Relaxed structures from a DFT study of interstitial H in a stack of amorphous SiO2 between TaN(001) electrodes with 4.0 more O per nm²

They can include metastable forms and reference structures, such as a clean host or a free molecule. Learned potentials proposed many of the starting structures, and made any amorphous part.

A periodic cell (HN65O104Si47Ta65), relaxed in r2SCAN:
282
Lattice="11.2093 0 0 0 11.2093 0 0.1542 0.5646 28.8184" pbc="T T T"
N 8.592 2.347 0.041
Ta 1.257 5.48 0.024
N 11.197 0.733 0.1
Ta 10.743 2.913 0.07
N 1.689 3.244 0.094
N 5.997 4.162 0.07
N 3.383 5.946 0.115
N 7.704 6.792 0.101
Ta 9.907 7.256 0.059
N 0.888 7.615 0.055
Ta 7.216 8.93 0.125
Ta 9.092 0.196 0.24
Ta 2.221 1.039 0.223
N 10.277 5.053 0.178
N 8.161 4.678 1.618
Ta 5.194 8.576 2.049
Ta 4.159 1.678 2.148
N 6.409 1.987 2.102
N 4.022 3.894 2.118
N 5.516 6.35 2.137
Ta 9.552 9.466 2.148
Ta 2.594 10.241 2.082
N 10.813 2.842 2.228
N 1.106 5.272 2.155
N 9.91 7.244 2.228
N 3.045 8.094 2.21
Ta 6.762 10.89 2.203
N 8.82 0.427 2.27
Ta 11.044 0.595 2.299
Ta 8.547 2.629 2.284
Ta 1.888 3.234 2.26
Ta 6.181 4.211 2.303
Ta 10.157 4.986 2.334
Ta 3.235 5.936 2.253
Ta 7.749 6.634 2.328
Ta 0.961 7.487 2.278
N 7.441 8.798 2.275
N 0.528 9.701 2.319
N 4.653 10.743 2.297
N 1.975 1.097 2.374
N 4.434 1.505 4.331
Ta 6.487 2.18 4.28
Ta 10.61 2.923 4.324
Ta 3.799 3.634 4.282
Ta 1.327 5.565 4.296
Ta 5.715 6.32 4.3
Ta 9.828 7.012 4.338
N 5.038 8.391 4.271
N 6.93 11.176 4.348
Ta 9.159 0.201 4.401
N 0.086 0.876 4.439
Ta 8.165 4.608 4.414
N 3.549 5.827 4.443
N 0.688 7.709 4.441
N 9.406 9.223 4.402
N 2.569 10.209 4.351
N 8.581 2.375 4.524
N 1.586 3.382 4.465
Ta 7.191 8.943 4.493
Ta 4.782 10.541 4.524
Ta 2.248 1.252 4.597
N 5.947 4.223 4.58
N 7.753 6.788 4.629
Ta 2.907 7.965 4.563
Ta 0.328 9.874 4.57
N 10.383 4.995 4.668
N 8.903 0.401 6.523
Ta 4.127 1.632 6.532
N 6.335 1.914 6.496
Ta 5.316 8.608 6.521
Ta 6.799 10.929 6.541
Ta 11.109 0.539 6.594
Ta 1.842 3.178 6.633
N 3.879 3.831 6.566
N 8.2 4.569 6.585
Ta 3.307 6.001 6.619
N 10 7.167 6.646
Ta 1.032 7.516 6.593
Ta 2.452 10.161 6.582
N 10.773 2.776 6.713
N 1.273 5.347 6.673
N 5.588 6.357 6.685
N 3.179 8.15 6.696
N 7.479 8.748 6.665
Ta 9.482 9.453 6.655
N 4.593 10.703 6.688
N 1.994 1.03 6.757
Ta 8.482 2.502 6.775
Ta 5.993 4.149 6.818
N 0.402 9.576 6.792
Ta 10.407 4.94 6.924
Ta 7.834 6.622 6.876
Ta 6.508 2.183 8.648
N 4.297 1.616 8.685
N 3.419 5.888 8.748
N 5.172 8.49 8.697
N 6.836 11.139 8.703
Ta 9.018 11.333 8.734
N 11.187 0.676 8.788
N 1.8 3.268 8.841
Ta 8.288 4.607 8.804
Ta 9.87 7.101 8.761
N 0.879 7.533 8.784
Ta 2.937 8.055 8.82
N 9.47 9.195 8.846
N 2.53 10.203 8.757
Ta 4.807 10.591 8.811
Ta 2.184 1.183 8.912
N 8.681 2.393 8.919
Ta 4.078 3.815 8.883
Ta 7.285 8.939 8.869
Ta 0.367 9.793 8.935
Ta 10.772 2.917 8.987
Ta 1.185 5.31 9.018
Ta 5.641 6.31 8.958
N 6.208 4.268 9.097
N 7.741 6.785 9.099
N 10.297 5.041 9.261
O 8.775 11.273 10.634
O 3.146 8.266 10.703
O 4.664 10.829 10.731
O 2.452 1.053 10.81
O 4.153 3.711 10.836
O 5.22 6.632 10.843
O 7.082 8.986 10.785
O 0.202 9.477 10.914
O 10.977 2.463 10.955
O 1.529 5.372 10.974
O 9.513 7.699 11.627
Si 3.69 0.49 11.692
O 9.103 3.958 11.703
Si 4.204 7.562 11.697
O 6.686 3.233 11.792
Si 5.064 3.18 12.039
Si 10.384 9.037 12.033
Si 10.013 2.684 12.196
Si 8.489 11.281 12.185
O 7.491 5.801 12.259
Si 6.563 9.223 12.288
O 4.566 1.677 12.379
Si 2.011 5.628 12.476
O 5.053 8.69 12.527
Si 7.751 4.218 12.556
O 8.918 1.538 12.662
O 3.231 6.692 12.664
Si 8.388 7.055 12.706
O 7.008 10.763 12.66
O 9.554 10.186 12.781
O 3.072 10.76 12.858
O 7.474 8.248 13.243
O 5.064 4.171 13.313
O 0.693 6.096 13.312
O 2.506 4.41 13.43
O 11.132 8.522 13.531
O 10.551 3.049 13.712
O 9.353 6.547 13.906
O 8.132 3.967 14.131
Si 10.884 6.908 14.16
O 0.758 11.169 14.187
Si 3.85 4.459 14.324
Si 2.401 10.764 14.298
Si 0.368 9.693 14.746
Si 9.412 3.224 14.874
O 1.95 9.286 14.938
O 4.331 5.75 15.19
O 3.347 0.371 15.29
O 3.72 3.224 15.355
O 8.79 1.886 15.564
O 11.046 7.043 15.747
O 6.19 2.275 15.815
O 10.425 9.504 15.85
O 10.137 3.994 16.124
Si 7.506 1.615 16.493
Si 4.832 2.863 16.468
O 7.254 11.23 16.648
Si 10.203 8.101 16.695
Si 4.764 5.751 16.762
O 8.657 7.659 16.896
Si 3.59 11.482 16.895
O 6.015 6.773 16.997
O 5.221 4.25 17.221
O 4.752 10.411 17.229
O 4.146 1.725 17.39
O 2.162 10.977 17.418
O 3.364 6.056 17.527
Si 10.788 3.693 17.587
O 1.006 4.511 17.717
Si 7.232 7.571 17.735
O 10.913 2.066 17.85
Si 6.271 10.55 17.756
O 7.669 2.238 18.005
O 11.061 8.278 18.028
O 6.798 9.077 18.048
H 1.954 10.708 18.317
Si 2.236 5.343 18.447
O 9.779 4.188 18.764
O 1.898 1.997 19.059
O 6.305 11.503 19.07
Si 0.405 1.436 19.181
O 7.501 6.88 19.152
O 1.589 6.586 19.254
Si 7.257 1.573 19.43
O 3.055 4.313 19.4
Si 0.271 7.499 19.388
O 0.525 11.041 19.494
O 10.243 6.531 19.663
Si 2.772 2.87 20.075
Si 9.8 5.056 20.123
O 8.588 1.018 20.17
O 4.042 1.909 20.316
O 6.456 2.586 20.441
O 10.952 2.043 20.527
O 0.5 8.618 20.506
Si 7.816 6.763 20.731
O 8.345 5.229 20.843
Si 0.471 10.174 20.901
O 10.876 4.544 21.196
O 7.752 10.022 21.153
Si 5.243 1.999 21.389
O 1.907 3.158 21.422
Si 8.802 11.23 21.431
O 8.923 7.743 21.496
Si 0.298 3.121 21.593
O 6.597 7.529 21.575
O 10.296 10.626 21.599
O 1.762 10.374 21.873
Si 7.698 8.684 22.058
O 5.996 0.778 22.153
O 4.395 2.597 22.658
O 8.475 0.76 22.843
O 11.031 2.712 23.063
Si 6.995 1.019 23.435
Si 2.338 10.226 23.408
O 7.704 9.25 23.554
O 3.624 11.244 23.566
Si 3.685 1.665 23.819
O 2.112 1.874 23.917
O 2.85 8.763 23.905
O 6.912 2.505 24.076
O 1.036 10.476 24.32
Si 0.693 2.413 24.39
O 6.502 11.273 24.613
O 8.722 7.557 24.915
O 1.158 3.81 25.048
O 5.68 4.584 25.029
O 3.91 6.612 25.012
Si 8.459 9.144 24.991
O 4.5 2.132 25.138
O 5.147 8.993 25.055
O 9.718 10.154 25.062
O 10.564 5.688 25.183
Si 3.723 8.223 25.175
O 11.082 1.329 25.286
Si 5.899 2.99 25.266
Si 11.141 10.895 25.401
Si 5.955 10.223 25.699
Si 4.79 5.601 25.933
Si 9.453 6.575 25.94
Si 0.389 4.79 26.047
O 7.406 9.544 26.233
O 6.533 2.697 26.739
O 8.454 5.541 26.687
O 3.117 8.537 26.666
O 5.122 11.008 26.804
O 3.965 4.589 26.904
O 1.304 5.782 26.927
O 5.679 6.593 26.876
O 0.377 10.482 26.878
O 10.817 3.724 27
O 10.117 7.612 26.983
Ta 8.233 4.92 28.479
Ta 3.192 8.704 28.589
N 5.323 8.949 28.596
N 4.452 2.088 28.732
Ta 6.521 2.568 28.67
N 9.497 9.897 28.731
N 2.675 10.736 28.651
Ta 3.941 4.263 28.811
Ta 5.799 6.924 28.764
Ta 0.46 10.281 28.81
Ta 4.888 11.062 28.762
N 7.041 11.686 28.811

A periodic cell (HN65O104Si47Ta65, net moment 1 μB), relaxed in r2SCAN:
282
Lattice="11.2093 0 0 0 11.2093 0 0.1542 0.5646 28.8184" pbc="T T T"
Ta 10.754 2.913 0.025
Ta 9.89 7.29 0.036
N 0.877 7.591 0.035
N -0.001 0.726 0.06
N 8.603 2.355 0.052
N 1.7 3.24 0.051
N 6.001 4.182 0.065
N 10.27 5.061 0.139
N 3.354 5.954 0.088
N 7.692 6.813 0.099
Ta 7.194 8.942 0.105
Ta 9.094 0.206 0.226
Ta 2.218 1.036 0.192
N 8.167 4.699 1.619
Ta 5.178 8.587 2.026
Ta 4.156 1.695 2.141
N 6.41 2.009 2.098
N 4.023 3.903 2.089
N 1.113 5.29 2.081
N 5.505 6.364 2.124
Ta 9.543 9.481 2.131
Ta 2.596 10.255 2.058
N 10.812 2.858 2.188
Ta 1.879 3.253 2.225
Ta 3.229 5.937 2.231
N 9.902 7.259 2.208
N 3.028 8.099 2.189
Ta 6.771 10.915 2.183
N 8.825 0.442 2.28
Ta 11.042 0.608 2.263
N 1.975 1.111 2.345
Ta 8.553 2.641 2.284
Ta 6.184 4.232 2.287
Ta 10.17 5.012 2.304
Ta 7.74 6.656 2.32
Ta 0.95 7.489 2.262
N 7.423 8.818 2.26
N 0.523 9.71 2.282
N 4.662 10.759 2.282
N 5.03 8.404 4.25
N 4.425 1.526 4.316
Ta 6.484 2.205 4.276
Ta 10.604 2.949 4.288
Ta 3.783 3.658 4.261
Ta 1.309 5.578 4.264
Ta 5.707 6.338 4.285
Ta 9.819 7.027 4.327
N 2.562 10.233 4.323
N 6.918 11.205 4.331
Ta 9.14 0.211 4.44
N 0.067 0.899 4.401
N 1.573 3.4 4.444
Ta 8.164 4.629 4.411
N 3.536 5.852 4.429
N 0.676 7.728 4.417
N 9.396 9.226 4.368
N 8.581 2.395 4.526
Ta 2.893 7.985 4.548
Ta 7.181 8.971 4.478
Ta 0.32 9.895 4.529
Ta 4.772 10.554 4.505
Ta 2.233 1.28 4.573
N 5.934 4.243 4.564
N 7.741 6.812 4.621
N 10.373 5.01 4.672
Ta 4.114 1.663 6.512
N 6.322 1.938 6.482
Ta 5.299 8.625 6.498
Ta 2.437 10.166 6.548
Ta 6.793 10.956 6.52
N 8.893 0.432 6.555
Ta 11.098 0.581 6.564
Ta 1.818 3.21 6.623
N 3.862 3.854 6.551
N 8.187 4.602 6.584
Ta 3.285 6.018 6.606
N 9.983 7.198 6.633
Ta 1.009 7.551 6.572
Ta 9.457 9.479 6.599
N 1.991 1.049 6.727
N 10.761 2.814 6.731
N 1.257 5.383 6.672
N 5.576 6.379 6.684
N 3.166 8.162 6.691
N 7.452 8.781 6.67
N 4.587 10.728 6.665
Ta 8.463 2.535 6.774
Ta 5.974 4.171 6.807
N 0.374 9.621 6.767
Ta 10.397 4.978 6.936
Ta 7.831 6.656 6.871
Ta 6.504 2.222 8.645
N 4.284 1.642 8.654
N 3.404 5.911 8.745
N 5.163 8.522 8.673
N 2.513 10.234 8.726
N 6.817 11.16 8.675
Ta 9.003 0.172 8.751
N 11.169 0.698 8.762
N 1.787 3.316 8.844
Ta 8.279 4.643 8.806
Ta 9.84 7.139 8.789
N 0.871 7.563 8.76
Ta 2.925 8.091 8.82
N 9.453 9.257 8.784
Ta 4.785 10.62 8.795
Ta 2.163 1.224 8.881
N 8.682 2.439 8.914
Ta 4.06 3.833 8.883
Ta 7.274 8.96 8.88
Ta 0.378 9.815 8.942
Ta 10.771 2.948 9.033
Ta 5.622 6.348 8.966
N 6.189 4.311 9.074
Ta 1.174 5.356 9.073
N 7.711 6.816 9.092
N 10.284 5.073 9.279
O 8.73 11.323 10.623
O 3.159 8.309 10.686
O 4.615 10.841 10.7
O 2.432 1.096 10.767
O 4.194 3.683 10.817
O 5.2 6.668 10.839
O 7.047 9.029 10.759
O 0.198 9.512 10.828
O 10.998 2.456 10.979
O 1.469 5.476 11.021
O 9.513 7.68 11.437
Si 3.637 0.495 11.67
O 6.724 3.157 11.727
O 9.131 3.885 11.731
Si 4.192 7.604 11.715
Si 5.106 3.13 12.019
Si 10.483 8.944 12.018
O 7.538 5.74 12.175
Si 8.546 11.216 12.202
Si 10.05 2.642 12.262
Si 6.601 9.192 12.305
O 4.545 1.648 12.366
Si 7.761 4.164 12.548
Si 2.009 5.657 12.54
O 5.068 8.718 12.533
Si 8.475 6.991 12.594
O 9.002 1.454 12.705
O 3.202 6.767 12.674
O 9.592 10.089 12.698
O 7.06 10.718 12.69
O 2.928 10.752 12.773
O 7.521 8.156 13.153
O 5.194 4.111 13.299
O 2.68 4.37 13.257
O 0.111 8.347 13.253
O 0.821 5.932 13.598
O 10.541 3.019 13.789
O 9.476 6.503 13.752
O 8.111 3.922 14.131
Si 10.978 7.004 14.107
Si 3.943 4.452 14.258
Si 2.502 10.748 14.304
O 1.021 11.396 14.735
Si 9.375 3.199 14.935
O 4.437 5.748 15.105
O 2.113 9.351 15.135
O 3.67 11.47 15.18
O 3.707 3.247 15.3
O 8.726 1.862 15.622
O 10.969 7.227 15.696
O 6.136 2.239 15.792
Si 1.024 10.298 15.987
O 10.051 3.98 16.21
Si 4.788 2.855 16.432
Si 7.422 1.597 16.534
O 10.842 9.664 16.5
Si 4.823 5.749 16.695
O 7.106 11.225 16.74
O 8.6 7.979 16.756
Si 10.229 8.153 16.8
Si 3.527 11.476 16.811
O 6.063 6.78 16.968
O 1.975 11.021 17.142
O 5.244 4.238 17.162
O 4.036 1.733 17.329
O 3.393 6.021 17.415
O 4.575 10.419 17.434
Si 10.8 3.671 17.631
O 1.026 4.484 17.674
Si 7.255 7.67 17.666
O 10.943 2.028 17.797
Si 6.127 10.561 17.873
O 7.546 2.267 18.034
O 6.646 9.075 18.144
O 10.732 7.709 18.246
Si 2.29 5.301 18.361
O 9.909 4.162 18.911
O 1.95 1.868 18.994
O 7.739 6.919 19.007
Si 0.466 1.275 19.053
O 1.72 6.549 19.205
O 6.207 11.543 19.164
O 3.116 4.225 19.264
O 0.491 10.883 19.339
Si 7.154 1.626 19.478
Si 0.324 7.263 19.569
Si 2.741 2.834 19.994
O 8.518 1.097 20.18
O 11.01 1.808 20.424
O 3.978 1.893 20.409
Si 9.802 4.843 20.386
O 10.676 6.178 20.358
O 6.366 2.636 20.511
O 0.565 8.541 20.493
Si 7.857 6.794 20.611
O 8.281 5.247 20.814
Si 0.449 10.11 20.789
H 4.562 9.659 21.03
O 7.684 10.076 21.104
O 1.79 3.251 21.253
O 6.601 7.548 21.414
O 8.926 7.805 21.383
Si 8.789 11.24 21.367
Si 5.16 2.055 21.484
O 10.247 10.55 21.464
Si 0.273 2.79 21.591
O 10.397 3.969 21.601
O 1.698 10.386 21.814
Si 7.672 8.707 21.953
O 5.955 0.868 22.263
O 4.271 2.652 22.749
O 8.507 0.744 22.808
O 0.24 1.989 22.973
Si 2.262 10.262 23.342
Si 7.063 1.063 23.447
O 7.664 9.225 23.477
O 3.488 11.347 23.503
O 2.808 8.816 23.88
Si 3.705 1.698 23.976
O 7.074 2.558 24.09
O 0.97 10.525 24.271
Si 0.724 2.255 24.478
O 6.614 11.304 24.643
O 2.287 1.955 24.674
O 0.759 3.847 24.724
O 8.579 7.543 24.915
Si 8.38 9.138 24.934
O 5.731 4.609 25.022
O 3.951 6.657 24.968
O 5.11 9.087 24.991
O 9.67 10.106 25.038
Si 3.715 8.268 25.12
O 4.74 2.063 25.163
O 10.466 5.772 25.168
Si 6.045 3.029 25.266
O 11.004 1.283 25.407
Si 11.083 10.847 25.393
Si 5.954 10.269 25.68
Si 0.272 4.78 25.922
Si 4.817 5.633 25.896
Si 9.354 6.614 25.942
O 7.364 9.528 26.22
O 3.117 8.543 26.63
O 8.404 5.544 26.699
O 6.652 2.77 26.759
O 1.267 5.702 26.827
O 0.365 10.379 26.847
O 5.112 11.033 26.792
O 3.98 4.622 26.868
O 5.684 6.624 26.862
O 10.81 3.707 26.954
O 10.042 7.655 26.965
Ta 8.246 4.917 28.486
Ta 3.183 8.707 28.545
N 5.302 8.959 28.575
N 2.666 10.73 28.628
N 4.456 2.107 28.718
Ta 6.526 2.579 28.672
Ta 1.389 6.002 28.735
Ta 5.802 6.936 28.749
N 9.481 9.912 28.718
Ta 4.884 11.08 28.745
Ta 3.946 4.288 28.774
Ta 0.451 10.277 28.772
N 7.036 11.703 28.795

A periodic cell (HN65O104Si47Ta65), relaxed in r2SCAN:
282
Lattice="11.2093 0 0 0 11.2093 0 0.1542 0.5646 28.8184" pbc="T T T"
Ta 10.763 2.909 0.041
Ta 9.906 7.293 0.043
N 0.893 7.591 0.029
N 0.011 0.723 0.063
N 8.615 2.35 0.054
N 1.714 3.244 0.06
N 6.016 4.182 0.068
N 10.276 5.062 0.136
N 3.37 5.948 0.09
N 7.703 6.816 0.107
Ta 7.214 8.942 0.129
Ta 9.109 0.212 0.235
Ta 2.235 1.044 0.197
N 8.172 4.696 1.619
Ta 5.187 8.586 2.036
Ta 4.17 1.692 2.138
N 6.422 2.004 2.105
N 4.035 3.904 2.097
N 1.117 5.285 2.093
N 5.514 6.364 2.131
Ta 9.56 9.476 2.138
Ta 2.605 10.248 2.063
N 10.828 2.854 2.195
Ta 1.895 3.252 2.234
Ta 3.235 5.937 2.231
N 9.912 7.254 2.212
N 3.043 8.097 2.195
Ta 6.772 10.911 2.195
N 8.83 0.434 2.281
Ta 11.052 0.605 2.271
N 1.987 1.108 2.347
Ta 8.567 2.638 2.287
Ta 6.191 4.231 2.295
Ta 10.176 5.004 2.306
Ta 7.75 6.65 2.326
Ta 0.959 7.49 2.259
N 7.439 8.816 2.268
N 0.538 9.711 2.3
N 4.664 10.757 2.29
N 4.432 1.527 4.322
Ta 6.492 2.201 4.28
Ta 10.617 2.94 4.29
Ta 3.791 3.656 4.265
Ta 1.318 5.576 4.267
Ta 5.715 6.334 4.291
Ta 9.828 7.024 4.327
N 5.037 8.405 4.261
N 2.572 10.231 4.334
N 6.929 11.197 4.343
Ta 9.154 0.213 4.429
N 0.082 0.89 4.411
Ta 8.173 4.625 4.408
N 3.543 5.85 4.431
N 0.685 7.722 4.422
N 9.407 9.229 4.382
N 8.59 2.393 4.53
N 1.583 3.398 4.452
Ta 7.191 8.963 4.482
Ta 0.333 9.889 4.549
Ta 4.781 10.556 4.516
Ta 2.242 1.278 4.576
N 5.944 4.239 4.573
N 7.751 6.806 4.626
Ta 2.9 7.981 4.552
N 10.382 5.005 4.67
N 8.891 0.422 6.545
Ta 4.115 1.661 6.525
N 6.327 1.936 6.488
Ta 5.31 8.629 6.511
Ta 6.792 10.952 6.535
Ta 11.096 0.568 6.577
Ta 1.826 3.201 6.633
N 3.871 3.853 6.557
N 8.198 4.593 6.582
Ta 3.293 6.013 6.611
N 9.993 7.19 6.635
Ta 1.019 7.548 6.581
Ta 9.469 9.475 6.621
Ta 2.434 10.148 6.561
N 1.989 1.034 6.718
N 10.768 2.804 6.731
N 1.265 5.376 6.668
N 5.583 6.377 6.682
N 3.18 8.153 6.689
N 7.468 8.772 6.661
N 4.58 10.725 6.67
Ta 8.476 2.526 6.777
Ta 5.987 4.173 6.813
N 0.379 9.608 6.784
Ta 10.405 4.968 6.931
Ta 7.835 6.648 6.873
Ta 6.511 2.206 8.644
N 4.296 1.638 8.672
N 3.408 5.905 8.748
N 5.162 8.51 8.687
N 2.511 10.226 8.734
N 6.82 11.162 8.694
Ta 9.008 11.371 8.746
N 11.176 0.697 8.774
Ta 8.27 4.641 8.798
Ta 9.851 7.131 8.776
N 0.871 7.56 8.768
Ta 2.928 8.079 8.815
N 9.454 9.241 8.809
Ta 4.789 10.608 8.787
Ta 2.18 1.233 8.858
N 8.68 2.431 8.925
N 1.792 3.31 8.851
Ta 4.077 3.837 8.882
Ta 7.273 8.96 8.868
Ta 10.767 2.94 9.025
Ta 1.168 5.342 9.039
Ta 5.626 6.34 8.959
Ta 0.366 9.816 8.951
N 6.198 4.294 9.093
N 7.72 6.812 9.095
N 10.275 5.066 9.274
O 8.743 11.329 10.634
O 3.144 8.291 10.696
O 4.614 10.825 10.714
O 2.421 1.097 10.773
O 4.192 3.691 10.835
O 5.208 6.656 10.847
O 7.052 9.019 10.768
O 0.19 9.509 10.863
O 10.982 2.462 11.002
O 1.465 5.459 11.007
O 9.501 7.699 11.517
Si 3.637 0.504 11.643
Si 4.191 7.586 11.704
O 6.722 3.181 11.778
O 9.134 3.927 11.783
Si 5.099 3.128 12.026
Si 10.463 8.978 12.052
O 7.514 5.769 12.241
Si 8.528 11.24 12.201
Si 10.035 2.656 12.272
Si 6.58 9.207 12.293
O 4.544 1.642 12.377
Si 1.995 5.649 12.509
O 5.049 8.713 12.538
Si 7.755 4.194 12.578
Si 8.443 7.029 12.646
O 8.971 1.482 12.726
O 3.21 6.733 12.676
O 9.582 10.133 12.74
O 7.038 10.737 12.687
O 2.919 10.783 12.795
O 7.488 8.195 13.197
O 5.149 4.081 13.335
O 2.612 4.361 13.29
O 11.277 8.406 13.339
O 0.784 5.959 13.542
O 10.529 3.024 13.82
O 9.433 6.54 13.827
Si 10.955 7.008 14.104
O 8.092 3.949 14.174
Si 3.889 4.441 14.257
Si 2.506 10.727 14.304
O 1.026 11.352 14.828
Si 9.365 3.236 14.949
O 4.392 5.741 15.102
O 2.144 9.298 15.123
O 3.637 11.435 15.239
O 3.665 3.245 15.335
O 8.729 1.902 15.668
O 11.007 7.173 15.717
O 6.108 2.216 15.813
Si 0.991 10.146 15.927
O 10.032 4.031 16.239
Si 4.775 2.875 16.436
Si 7.421 1.629 16.558
O 10.876 9.562 16.591
Si 4.807 5.763 16.671
O 8.593 7.918 16.748
Si 10.215 8.03 16.825
O 7.146 11.245 16.78
Si 3.636 11.461 16.842
O 6.033 6.811 16.934
O 5.233 4.255 17.161
O 2.025 10.846 17.22
O 4.037 1.727 17.355
O 3.397 6.065 17.417
O 4.634 10.396 17.482
Si 10.789 3.755 17.651
O 1.038 4.524 17.677
Si 7.241 7.642 17.657
O 10.908 2.102 17.847
Si 6.202 10.564 17.921
O 7.508 2.317 18.051
O 6.71 9.075 18.168
H 1.638 10.773 18.169
O 10.656 7.561 18.283
Si 2.305 5.339 18.361
O 1.94 1.96 18.983
O 9.958 4.248 18.97
O 7.676 6.849 18.988
Si 0.444 1.415 19.11
O 1.738 6.59 19.201
O 6.219 11.564 19.192
O 3.144 4.273 19.265
O 0.64 10.982 19.302
Si 7.136 1.678 19.502
Si 0.328 7.248 19.6
Si 2.753 2.899 20.013
O 8.519 1.161 20.174
O 3.96 1.924 20.427
O 0.586 8.619 20.373
O 11.021 1.823 20.508
O 6.332 2.679 20.521
Si 9.844 4.883 20.472
O 10.784 6.182 20.508
Si 7.85 6.815 20.591
Si 0.493 10.154 20.786
O 8.32 5.292 20.855
O 7.695 10.118 21.077
O 1.777 3.334 21.24
O 8.943 7.864 21.265
O 6.623 7.578 21.413
O 10.264 10.605 21.354
Si 8.789 11.286 21.351
Si 5.144 2.082 21.521
Si 0.299 2.827 21.672
O 10.381 3.961 21.677
O 1.722 10.384 21.816
Si 7.706 8.742 21.921
O 5.972 0.902 22.263
O 8.527 0.768 22.795
O 4.239 2.66 22.772
O 0.344 1.985 23.014
O 7.74 9.234 23.44
Si 2.277 10.268 23.373
Si 7.081 1.079 23.462
O 3.489 11.369 23.5
O 2.822 8.825 23.891
Si 3.718 1.703 24.027
O 7.101 2.569 24.098
O 0.968 10.545 24.258
Si 0.763 2.258 24.55
O 6.634 11.287 24.62
O 0.793 3.855 24.738
O 2.32 1.94 24.775
O 8.613 7.53 24.883
Si 8.416 9.123 24.926
O 5.746 4.614 25.021
O 3.967 6.658 24.967
O 5.13 9.088 24.967
O 9.695 10.106 25.023
Si 3.736 8.269 25.144
O 4.79 2.057 25.168
O 10.484 5.765 25.177
Si 6.083 3.045 25.295
O 11.01 1.282 25.426
Si 11.099 10.842 25.418
Si 5.978 10.258 25.678
Si 0.296 4.787 25.947
Si 4.831 5.635 25.909
Si 9.366 6.609 25.948
O 7.391 9.512 26.187
O 3.144 8.554 26.639
O 8.409 5.545 26.696
O 6.692 2.781 26.771
O 1.289 5.713 26.837
O 5.145 11.023 26.788
O 3.998 4.613 26.866
O 5.697 6.63 26.864
O 0.391 10.365 26.85
O 10.837 3.697 26.956
O 10.036 7.667 26.96
Ta 8.268 4.909 28.49
Ta 3.204 8.716 28.578
N 5.33 8.959 28.582
N 2.679 10.742 28.63
N 4.468 2.098 28.71
Ta 6.53 2.576 28.703
N 9.493 9.918 28.72
Ta 3.964 4.283 28.784
Ta 1.402 6.011 28.757
Ta 5.812 6.934 28.762
Ta 0.465 10.271 28.797
Ta 4.899 11.073 28.756
N 7.05 11.698 28.803
